Relaxed structures from a DFT study of C2H4 adsorbed on Ru(0001) precovered with 9.8 CH per nm²

They can include metastable forms and reference structures, such as a clean host or a free molecule. Learned potentials proposed many of the starting structures, and made any amorphous part.

A slab (C12H14Ru64), relaxed in rev-vdW-DF2 with the first 32 atoms held:
90
Lattice="10.8425 0 0 -5.4212 9.3898 0 0 0 22.5" pbc="T T F"
Ru 0 1.565 6
Ru 2.711 1.565 6
Ru 5.421 1.565 6
Ru 8.132 1.565 6
Ru -1.355 3.912 6
Ru 1.355 3.912 6
Ru 4.066 3.912 6
Ru 6.777 3.912 6
Ru -2.711 6.26 6
Ru 0 6.26 6
Ru 2.711 6.26 6
Ru 5.421 6.26 6
Ru -4.066 8.607 6
Ru -1.355 8.607 6
Ru 1.355 8.607 6
Ru 4.066 8.607 6
Ru 1.355 0.783 8.138
Ru 4.066 0.783 8.138
Ru 6.777 0.783 8.138
Ru 9.487 0.783 8.138
Ru 0 3.13 8.138
Ru 2.711 3.13 8.138
Ru 5.421 3.13 8.138
Ru 8.132 3.13 8.138
Ru -1.355 5.477 8.138
Ru 1.355 5.477 8.138
Ru 4.066 5.477 8.138
Ru 6.777 5.477 8.138
Ru -2.711 7.825 8.138
Ru 0 7.825 8.138
Ru 2.711 7.825 8.138
Ru 5.421 7.825 8.138
Ru 2.718 1.567 10.246
Ru 8.14 1.553 10.249
Ru -1.355 3.911 10.234
Ru 1.363 3.898 10.22
Ru -1.363 8.623 10.226
Ru 1.357 8.618 10.248
Ru 4.087 8.617 10.228
Ru -0.005 1.573 10.283
Ru 5.416 1.561 10.254
Ru 4.056 3.911 10.254
Ru 6.795 3.929 10.279
Ru -2.712 6.263 10.254
Ru -0.009 6.251 10.261
Ru 2.718 6.253 10.266
Ru 5.44 6.269 10.277
Ru -4.06 8.598 10.257
Ru 5.41 3.113 12.315
Ru 4.072 5.465 12.323
Ru 6.752 0.808 12.369
Ru 8.138 3.1 12.434
Ru 2.727 3.154 12.441
Ru -1.404 5.45 12.438
Ru 1.361 5.527 12.446
Ru 0.053 7.812 12.446
Ru 2.663 7.781 12.439
Ru 5.392 7.841 12.444
Ru 1.362 0.786 12.527
Ru 4.103 0.777 12.464
Ru 9.448 0.761 12.548
Ru 0.007 3.158 12.535
Ru -2.7 7.804 12.523
Ru 6.681 5.428 12.619
C 2.81 1.626 13.738
C 7.978 1.572 13.728
C -1.4 3.926 13.74
C 1.447 4.002 13.745
C -1.231 8.618 13.746
C -0.007 1.563 13.786
C -2.693 6.223 13.758
C 1.354 7.04 13.804
C 4.007 8.494 13.753
C -4.098 8.576 13.753
H 5.447 3.29 14.323
H 4.215 5.382 14.317
C 6.072 4.235 14.365
C 5.348 5.472 14.359
H 2.769 1.613 14.838
H 7.945 1.565 14.829
H -1.446 3.919 14.84
H 1.435 3.978 14.846
H -1.261 8.613 14.846
H -0.002 1.568 14.886
H -2.678 6.199 14.86
H 1.361 7.04 14.903
H 4.011 8.493 14.854
H -4.135 8.572 14.854
H 6.928 4.078 15.024
H 5.628 6.3 15.015

A slab (C12H14Ru64), relaxed in rev-vdW-DF2 with the first 32 atoms held:
90
Lattice="10.8425 0 0 -5.4212 9.3898 0 0 0 22.5" pbc="T T F"
Ru 0 1.565 6
Ru 2.711 1.565 6
Ru 5.421 1.565 6
Ru 8.132 1.565 6
Ru -1.355 3.912 6
Ru 1.355 3.912 6
Ru 4.066 3.912 6
Ru 6.777 3.912 6
Ru -2.711 6.26 6
Ru 0 6.26 6
Ru 2.711 6.26 6
Ru 5.421 6.26 6
Ru -4.066 8.607 6
Ru -1.355 8.607 6
Ru 1.355 8.607 6
Ru 4.066 8.607 6
Ru 1.355 0.783 8.138
Ru 4.066 0.783 8.138
Ru 6.777 0.783 8.138
Ru 9.487 0.783 8.138
Ru 0 3.13 8.138
Ru 2.711 3.13 8.138
Ru 5.421 3.13 8.138
Ru 8.132 3.13 8.138
Ru -1.355 5.477 8.138
Ru 1.355 5.477 8.138
Ru 4.066 5.477 8.138
Ru 6.777 5.477 8.138
Ru -2.711 7.825 8.138
Ru 0 7.825 8.138
Ru 2.711 7.825 8.138
Ru 5.421 7.825 8.138
Ru 1.367 3.908 10.25
Ru -1.352 8.613 10.247
Ru 0.002 1.563 10.261
Ru 2.7 1.559 10.262
Ru 5.422 1.554 10.253
Ru 8.133 1.567 10.265
Ru -1.357 3.917 10.257
Ru 4.061 3.914 10.254
Ru 6.787 3.915 10.25
Ru -2.706 6.252 10.254
Ru -0.004 6.262 10.279
Ru 2.716 6.251 10.251
Ru 5.423 6.266 10.263
Ru -4.06 8.604 10.261
Ru 1.353 8.611 10.25
Ru 4.067 8.607 10.258
Ru 9.479 0.771 12.33
Ru 5.41 7.826 12.331
Ru 1.33 0.763 12.432
Ru 4.047 0.769 12.449
Ru 0.004 3.124 12.436
Ru 2.697 3.12 12.447
Ru 8.147 3.116 12.449
Ru 4.078 5.497 12.449
Ru 6.772 5.495 12.45
Ru -2.712 7.827 12.438
Ru 2.721 7.828 12.433
Ru 6.802 0.776 12.451
Ru 5.424 3.127 12.514
Ru -1.364 5.473 12.546
Ru 1.365 5.477 12.532
Ru 0.005 7.831 12.535
C 5.422 1.525 13.727
C 1.355 3.829 13.743
C 4.041 3.927 13.728
C 6.808 3.928 13.731
C -1.426 8.642 13.747
C -1.343 3.795 13.756
C -2.807 6.324 13.758
C 0.008 6.258 13.797
C 2.812 6.325 13.75
C 1.466 8.654 13.753
C 0.045 0.026 14.141
H 9.904 0.525 14.379
H 5.406 8.315 14.379
C 1.224 0.705 14.607
H 5.422 1.458 14.824
H 1.351 3.878 14.844
H 3.982 3.961 14.825
H 6.864 3.96 14.828
H 2.766 6.309 14.849
H -1.387 8.615 14.848
H -1.334 3.841 14.855
H -2.764 6.307 14.857
H 0.016 6.262 14.897
H 1.431 8.621 14.852
H 2.028 0.104 15.032
H 1.108 1.702 15.031

A slab (C12H14Ru64), relaxed in rev-vdW-DF2 with the first 32 atoms held:
90
Lattice="10.8425 0 0 -5.4212 9.3898 0 0 0 22.5" pbc="T T F"
Ru 0 1.565 6
Ru 2.711 1.565 6
Ru 5.421 1.565 6
Ru 8.132 1.565 6
Ru -1.355 3.912 6
Ru 1.355 3.912 6
Ru 4.066 3.912 6
Ru 6.777 3.912 6
Ru -2.711 6.26 6
Ru 0 6.26 6
Ru 2.711 6.26 6
Ru 5.421 6.26 6
Ru -4.066 8.607 6
Ru -1.355 8.607 6
Ru 1.355 8.607 6
Ru 4.066 8.607 6
Ru 1.355 0.783 8.138
Ru 4.066 0.783 8.138
Ru 6.777 0.783 8.138
Ru 9.487 0.783 8.138
Ru 0 3.13 8.138
Ru 2.711 3.13 8.138
Ru 5.421 3.13 8.138
Ru 8.132 3.13 8.138
Ru -1.355 5.477 8.138
Ru 1.355 5.477 8.138
Ru 4.066 5.477 8.138
Ru 6.777 5.477 8.138
Ru -2.711 7.825 8.138
Ru 0 7.825 8.138
Ru 2.711 7.825 8.138
Ru 5.421 7.825 8.138
Ru 2.724 1.559 10.249
Ru 8.134 1.567 10.246
Ru -1.354 3.927 10.225
Ru 4.08 3.917 10.224
Ru -0.004 6.258 10.25
Ru -4.056 8.591 10.223
Ru -0.003 1.555 10.258
Ru 5.413 1.568 10.252
Ru 1.352 3.942 10.282
Ru 6.777 3.899 10.281
Ru 2.721 6.237 10.255
Ru -2.706 6.252 10.252
Ru 5.421 6.254 10.268
Ru -1.355 8.6 10.264
Ru 1.367 8.611 10.253
Ru 4.062 8.593 10.255
Ru 0.023 7.827 12.323
Ru 4.072 0.73 12.378
Ru 6.767 0.764 12.444
Ru 9.457 0.766 12.439
Ru 0.051 3.104 12.444
Ru 2.653 3.111 12.438
Ru 4.056 5.451 12.449
Ru 2.711 7.814 12.356
Ru 1.384 0.829 12.451
Ru 5.387 3.096 12.536
Ru 8.156 3.108 12.532
Ru -1.336 5.463 12.463
Ru 6.777 5.47 12.526
Ru 1.377 5.566 12.475
Ru 5.422 7.844 12.527
Ru -2.697 7.856 12.462
C 5.366 1.4 13.722
C 8.134 1.487 13.745
C -1.259 3.889 13.742
C 3.962 3.899 13.743
C -2.652 6.301 13.728
C 3.97 8.586 13.707
C 1.353 2.345 13.802
C 6.769 3.884 13.782
C 5.367 6.245 13.757
C -3.991 8.7 13.755
C 0.486 6.5 14.397
H 0.559 7.613 14.453
C 1.665 5.747 14.648
H 5.325 1.386 14.822
H 8.107 1.453 14.844
H -1.272 3.9 14.844
H 3.96 3.907 14.845
H -0.461 6.115 14.768
H -2.67 6.281 14.831
H 3.863 8.576 14.803
H 1.357 2.342 14.902
H 6.771 3.882 14.882
H 5.351 6.212 14.857
H 2.599 6.259 14.883
H -4.004 8.681 14.856
H 1.551 4.759 15.101

A slab (C12H14Ru64), relaxed in rev-vdW-DF2 with the first 32 atoms held:
90
Lattice="10.8425 0 0 -5.4212 9.3898 0 0 0 22.5" pbc="T T F"
Ru 0 1.565 6
Ru 2.711 1.565 6
Ru 5.421 1.565 6
Ru 8.132 1.565 6
Ru -1.355 3.912 6
Ru 1.355 3.912 6
Ru 4.066 3.912 6
Ru 6.777 3.912 6
Ru -2.711 6.26 6
Ru 0 6.26 6
Ru 2.711 6.26 6
Ru 5.421 6.26 6
Ru -4.066 8.607 6
Ru -1.355 8.607 6
Ru 1.355 8.607 6
Ru 4.066 8.607 6
Ru 1.355 0.783 8.138
Ru 4.066 0.783 8.138
Ru 6.777 0.783 8.138
Ru 9.487 0.783 8.138
Ru 0 3.13 8.138
Ru 2.711 3.13 8.138
Ru 5.421 3.13 8.138
Ru 8.132 3.13 8.138
Ru -1.355 5.477 8.138
Ru 1.355 5.477 8.138
Ru 4.066 5.477 8.138
Ru 6.777 5.477 8.138
Ru -2.711 7.825 8.138
Ru 0 7.825 8.138
Ru 2.711 7.825 8.138
Ru 5.421 7.825 8.138
Ru 1.374 3.918 10.228
Ru 6.77 3.93 10.225
Ru -0.001 6.25 10.25
Ru 5.432 6.264 10.238
Ru 1.363 8.6 10.246
Ru 4.068 8.593 10.222
Ru 0.008 1.554 10.264
Ru 2.72 1.579 10.268
Ru 5.414 1.568 10.268
Ru 8.127 1.561 10.255
Ru -1.351 3.927 10.253
Ru 4.069 3.903 10.26
Ru -2.711 6.269 10.259
Ru 2.699 6.268 10.283
Ru -4.071 8.605 10.254
Ru -1.339 8.616 10.27
Ru 1.384 0.769 12.32
Ru 6.757 0.753 12.432
Ru 9.495 0.828 12.448
Ru -0.04 3.075 12.442
Ru 8.194 3.123 12.442
Ru -1.38 5.51 12.379
Ru -0.003 7.8 12.442
Ru 5.422 7.833 12.43
Ru -2.72 7.863 12.442
Ru 4.019 0.78 12.451
Ru 2.685 3.125 12.456
Ru 5.447 3.124 12.515
Ru 1.319 5.449 12.539
Ru 4.064 5.472 12.514
Ru 6.806 5.475 12.454
Ru 2.714 7.848 12.54
C 5.433 1.52 13.702
C 6.909 3.933 13.743
C -0.13 6.257 13.724
C 5.482 6.293 13.722
C 1.295 8.629 13.746
C 4.16 8.69 13.747
C 9.482 2.34 13.804
C 1.304 3.784 13.756
C 4.038 3.862 13.752
C 2.699 6.248 13.781
C -2.848 9.276 14.21
H 1.608 0.429 14.408
H 3.433 0.518 14.521
C -2.783 7.893 14.609
H 5.38 1.452 14.801
H 6.882 3.93 14.844
H -0.156 6.219 14.825
H 5.438 6.269 14.822
H 1.256 8.63 14.846
H 4.149 8.664 14.848
H 9.486 2.34 14.904
H 1.302 3.8 14.857
H 4.01 3.869 14.852
H 2.705 6.241 14.881
H -3.683 7.426 15.005
H -1.849 7.545 15.051

A slab (C12H14Ru64), relaxed in rev-vdW-DF2 with the first 32 atoms held:
90
Lattice="10.8425 0 0 -5.4212 9.3898 0 0 0 22.5" pbc="T T F"
Ru 0 1.565 6
Ru 2.711 1.565 6
Ru 5.421 1.565 6
Ru 8.132 1.565 6
Ru -1.355 3.912 6
Ru 1.355 3.912 6
Ru 4.066 3.912 6
Ru 6.777 3.912 6
Ru -2.711 6.26 6
Ru 0 6.26 6
Ru 2.711 6.26 6
Ru 5.421 6.26 6
Ru -4.066 8.607 6
Ru -1.355 8.607 6
Ru 1.355 8.607 6
Ru 4.066 8.607 6
Ru 1.355 0.783 8.138
Ru 4.066 0.783 8.138
Ru 6.777 0.783 8.138
Ru 9.487 0.783 8.138
Ru 0 3.13 8.138
Ru 2.711 3.13 8.138
Ru 5.421 3.13 8.138
Ru 8.132 3.13 8.138
Ru -1.355 5.477 8.138
Ru 1.355 5.477 8.138
Ru 4.066 5.477 8.138
Ru 6.777 5.477 8.138
Ru -2.711 7.825 8.138
Ru 0 7.825 8.138
Ru 2.711 7.825 8.138
Ru 5.421 7.825 8.138
Ru 2.718 1.558 10.241
Ru -1.349 3.916 10.247
Ru 1.357 3.916 10.241
Ru 4.067 3.911 10.25
Ru -4.053 8.608 10.245
Ru 0 1.568 10.26
Ru 5.414 1.563 10.258
Ru 8.142 1.554 10.252
Ru 6.793 3.926 10.276
Ru 0.009 6.245 10.268
Ru -2.726 6.256 10.256
Ru 2.699 6.258 10.258
Ru 5.443 6.258 10.276
Ru -1.361 8.618 10.271
Ru 1.368 8.613 10.259
Ru 4.065 8.617 10.254
Ru 5.417 3.111 12.318
Ru 4.046 5.478 12.319
Ru 1.353 0.788 12.449
Ru 6.762 0.794 12.449
Ru 2.719 3.131 12.433
Ru 8.151 3.097 12.438
Ru 2.716 7.808 12.446
Ru 5.405 7.855 12.434
Ru 4.073 0.793 12.459
Ru 9.488 0.781 12.475
Ru 0.008 3.124 12.453
Ru -1.381 5.459 12.52
Ru 1.371 5.47 12.459
Ru -2.737 7.808 12.521
Ru 0.007 7.824 12.525
Ru 6.677 5.419 12.612
C 2.735 1.605 13.722
C 8.096 1.581 13.734
C -1.348 3.828 13.739
C 1.41 3.905 13.725
C -4.131 8.649 13.738
C 1.392 8.624 13.734
C 4.067 8.564 13.732
C -2.746 6.234 13.773
C 0.045 6.229 13.757
C -1.353 8.654 13.757
H 5.414 3.287 14.311
H 4.2 5.394 14.311
C 5.334 5.473 14.349
C 6.051 4.229 14.35
H 8.146 1.54 14.833
H 2.671 1.561 14.82
H -1.335 3.803 14.84
H 1.34 3.871 14.823
H 4.057 8.626 14.831
H -4.147 8.675 14.838
H 1.448 8.656 14.831
H -2.745 6.234 14.875
H 0.05 6.195 14.856
H -1.379 8.675 14.857
H 6.902 4.063 15.014
H 5.617 6.294 15.012

A slab (C10H10Ru64), relaxed in rev-vdW-DF2 with the first 32 atoms held:
84
Lattice="10.8425 0 0 -5.4212 9.3898 0 0 0 22.5" pbc="T T F"
Ru 0 1.565 6
Ru 2.711 1.565 6
Ru 5.421 1.565 6
Ru 8.132 1.565 6
Ru -1.355 3.912 6
Ru 1.355 3.912 6
Ru 4.066 3.912 6
Ru 6.777 3.912 6
Ru -2.711 6.26 6
Ru 0 6.26 6
Ru 2.711 6.26 6
Ru 5.421 6.26 6
Ru -4.066 8.607 6
Ru -1.355 8.607 6
Ru 1.355 8.607 6
Ru 4.066 8.607 6
Ru 1.355 0.783 8.138
Ru 4.066 0.783 8.138
Ru 6.777 0.783 8.138
Ru 9.487 0.783 8.138
Ru 0 3.13 8.138
Ru 2.711 3.13 8.138
Ru 5.421 3.13 8.138
Ru 8.132 3.13 8.138
Ru -1.355 5.477 8.138
Ru 1.355 5.477 8.138
Ru 4.066 5.477 8.138
Ru 6.777 5.477 8.138
Ru -2.711 7.825 8.138
Ru 0 7.825 8.138
Ru 2.711 7.825 8.138
Ru 5.421 7.825 8.138
Ru 1.365 3.897 10.224
Ru -1.36 8.62 10.223
Ru 4.087 8.614 10.233
Ru -0.007 1.57 10.29
Ru 2.72 1.566 10.252
Ru 5.421 1.568 10.25
Ru 8.137 1.552 10.258
Ru -1.352 3.906 10.252
Ru 4.062 3.913 10.258
Ru 6.798 3.917 10.272
Ru 2.723 6.248 10.262
Ru -2.718 6.258 10.254
Ru -0.007 6.255 10.255
Ru 5.431 6.276 10.263
Ru -4.06 8.602 10.274
Ru 1.356 8.616 10.25
Ru 5.414 3.154 12.313
Ru 4.121 5.446 12.321
Ru 6.736 0.808 12.383
Ru -1.387 5.447 12.441
Ru 6.698 5.441 12.411
Ru 1.357 5.527 12.446
Ru 0.054 7.813 12.448
Ru 2.665 7.772 12.444
Ru 1.359 0.783 12.534
Ru 4.108 0.777 12.468
Ru 9.447 0.758 12.547
Ru 8.11 3.117 12.458
Ru 0.005 3.152 12.539
Ru 2.742 3.162 12.464
Ru -2.694 7.808 12.525
Ru 5.391 7.805 12.473
C 2.816 1.62 13.744
C 7.967 1.577 13.732
C -2.781 6.169 13.692
C -0.013 1.557 13.792
C -1.408 3.936 13.75
C 1.443 4.008 13.75
C 1.351 7.037 13.806
C 4.002 8.481 13.76
C -4.094 8.559 13.764
C -1.235 8.612 13.752
H 7.924 1.548 14.831
H 2.783 1.605 14.843
H -1.454 3.933 14.849
H 1.433 3.997 14.85
H -2.878 6.075 14.785
H -0.017 1.56 14.892
H 1.355 7.035 14.905
H 3.996 8.49 14.86
H -4.131 8.555 14.863
H -1.258 8.614 14.852
